Relaxed structures: Fm-3m Ag(111) on P-62m Pt2Ge(10-10)

10 cells of Ag(111) on 3 of Pt2Ge(10-10), with [2-31] along [1-213]; the film is strained by +2.9% and −3.8% in the plane and +0.5% along its normal. The learned potential PET-MAD placed the film on the substrate, for up to three pairs of terminations. DFT then relaxed up to 6 Å on each side of the interface, with the rest of the substrate held and the rest of the film rigid, and the same atoms of each slab alone.

The interface (Ag50Ge18Pt36), relaxed in r2SCAN+rVV10:
104
Lattice="3.548 6.7115 0 -7.0961 6.7115 0 0 0 34.56" pbc="T T F"
Pt -0.036 1.505 6.537
Ge -5.357 6.393 6.518
Ge -1.809 6.393 6.518
Ge 1.739 6.393 6.518
Pt -3.584 8.217 6.537
Pt -0.036 8.217 6.537
Pt -1.81 3.821 6.875
Pt 1.738 3.821 6.875
Pt -1.81 10.533 6.875
Pt -3.586 5.72 8.214
Pt -0.038 5.72 8.214
Pt -3.586 12.432 8.214
Ge -0.033 3.205 8.488
Ge -3.581 9.917 8.488
Ge -0.033 9.917 8.488
Pt -5.36 7.998 8.667
Pt -1.812 7.998 8.667
Pt 1.736 7.998 8.667
Pt -1.809 4.239 10.118
Pt 1.739 4.239 10.118
Pt -1.809 10.95 10.118
Ge -5.245 6.584 10.548
Ge -1.697 6.584 10.548
Ge 1.851 6.584 10.548
Pt -0.019 2.062 10.755
Pt -3.567 8.774 10.755
Pt -0.019 8.774 10.755
Pt 0.003 5.436 12.031
Pt -3.537 5.452 12.026
Pt -3.548 12.168 12.017
Ge -1.692 3.248 12.336
Ge -1.717 9.934 12.313
Ge -5.271 9.96 12.321
Pt -5.359 7.601 12.79
Pt -1.742 7.58 12.805
Pt 1.724 7.599 12.796
Pt 1.767 4.78 14.148
Pt -1.785 11.474 14.121
Pt -1.781 4.77 14.174
Pt -3.535 9.14 14.343
Ge -3.532 6.586 14.377
Ge -3.548 13.301 14.408
Pt -0.042 2.411 14.454
Ge 0 6.589 14.495
Pt 0.03 9.109 14.515
Pt -5.276 7.322 16.027
Pt 1.832 7.237 16.13
Pt -1.829 7.267 16.133
Ge -5.312 9.783 16.146
Ge -1.825 9.757 16.165
Ge -1.805 3.044 16.314
Pt -3.624 4.794 16.32
Pt -3.546 11.538 16.348
Pt -0.003 4.761 16.351
Ag -3.675 6.795 18.334
Ag -6.651 7.337 18.387
Ag 1.906 5.418 18.485
Ag -0.879 6.096 18.562
Ag 1.224 8.104 18.647
Ag -1.544 8.759 18.605
Ag -4.34 9.465 18.569
Ag -2.081 11.482 18.625
Ag -0.099 3.32 18.71
Ag -2.872 4.081 18.8
Ag -4.969 7.851 20.809
Ag 0.728 6.507 20.928
Ag -2.139 7.187 20.893
Ag -2.802 9.882 20.937
Ag -3.526 12.553 20.873
Ag -0.673 1.791 20.951
Ag 1.493 3.84 20.953
Ag -1.331 4.513 21.015
Ag -4.209 5.207 20.98
Ag 0.017 9.192 20.985
Ag 0.907 2.256 23.289
Ag -1.931 2.927 23.289
Ag 0.197 4.94 23.289
Ag -2.641 5.612 23.289
Ag -5.479 6.283 23.289
Ag 2.326 6.954 23.289
Ag -0.512 7.625 23.289
Ag -3.351 8.296 23.289
Ag -1.222 10.31 23.289
Ag -4.06 10.981 23.289
Ag -0.349 3.364 25.64
Ag -3.187 4.035 25.64
Ag 1.78 5.378 25.64
Ag -1.058 6.049 25.64
Ag -3.897 6.72 25.64
Ag -6.735 7.391 25.64
Ag 1.07 8.062 25.64
Ag -1.768 8.733 25.64
Ag -4.607 9.405 25.64
Ag -2.478 11.418 25.64
Ag -0.892 1.782 28.012
Ag 1.237 3.796 28.012
Ag -1.601 4.467 28.012
Ag -4.44 5.138 28.012
Ag 0.528 6.48 28.012
Ag -2.311 7.151 28.012
Ag -5.149 7.823 28.012
Ag -0.182 9.165 28.012
Ag -3.021 9.836 28.012
Ag -3.73 12.521 28.012

The strained slab of Fm-3m Ag(111) alone (Ag50), relaxed in r2SCAN+rVV10:
50
Lattice="3.548 6.7115 0 -7.0961 6.7115 0 0 0 23.04" pbc="T T F"
Ag -0.122 3.397 6.8
Ag -2.961 4.069 6.797
Ag 2.005 5.412 6.798
Ag -0.832 6.082 6.799
Ag -3.669 6.754 6.8
Ag -6.508 7.425 6.799
Ag 1.298 8.096 6.801
Ag -1.541 8.766 6.799
Ag -4.379 9.439 6.799
Ag -2.25 11.452 6.8
Ag -0.66 1.818 9.17
Ag 1.469 3.832 9.169
Ag -1.371 4.502 9.168
Ag -4.21 5.175 9.169
Ag 0.758 6.517 9.168
Ag -2.08 7.186 9.169
Ag -4.917 7.86 9.168
Ag 0.049 9.202 9.168
Ag -2.788 9.872 9.17
Ag -3.5 12.557 9.168
Ag 0.92 2.254 11.521
Ag -1.918 2.925 11.521
Ag 0.211 4.939 11.521
Ag -2.628 5.61 11.521
Ag -5.466 6.281 11.521
Ag 2.34 6.952 11.521
Ag -0.499 7.623 11.521
Ag -3.337 8.295 11.521
Ag -1.208 10.308 11.521
Ag -4.047 10.979 11.521
Ag -0.336 3.363 13.871
Ag -3.174 4.034 13.871
Ag 1.793 5.376 13.871
Ag -1.045 6.047 13.871
Ag -3.884 6.718 13.871
Ag -6.722 7.39 13.871
Ag 1.084 8.061 13.871
Ag -1.755 8.732 13.871
Ag -4.593 9.403 13.871
Ag -2.464 11.417 13.871
Ag -0.878 1.781 16.243
Ag 1.25 3.794 16.243
Ag -1.588 4.465 16.243
Ag -4.426 5.137 16.243
Ag 0.541 6.479 16.243
Ag -2.298 7.15 16.243
Ag -5.136 7.821 16.243
Ag -0.169 9.164 16.243
Ag -3.007 9.835 16.243
Ag -3.717 12.519 16.243
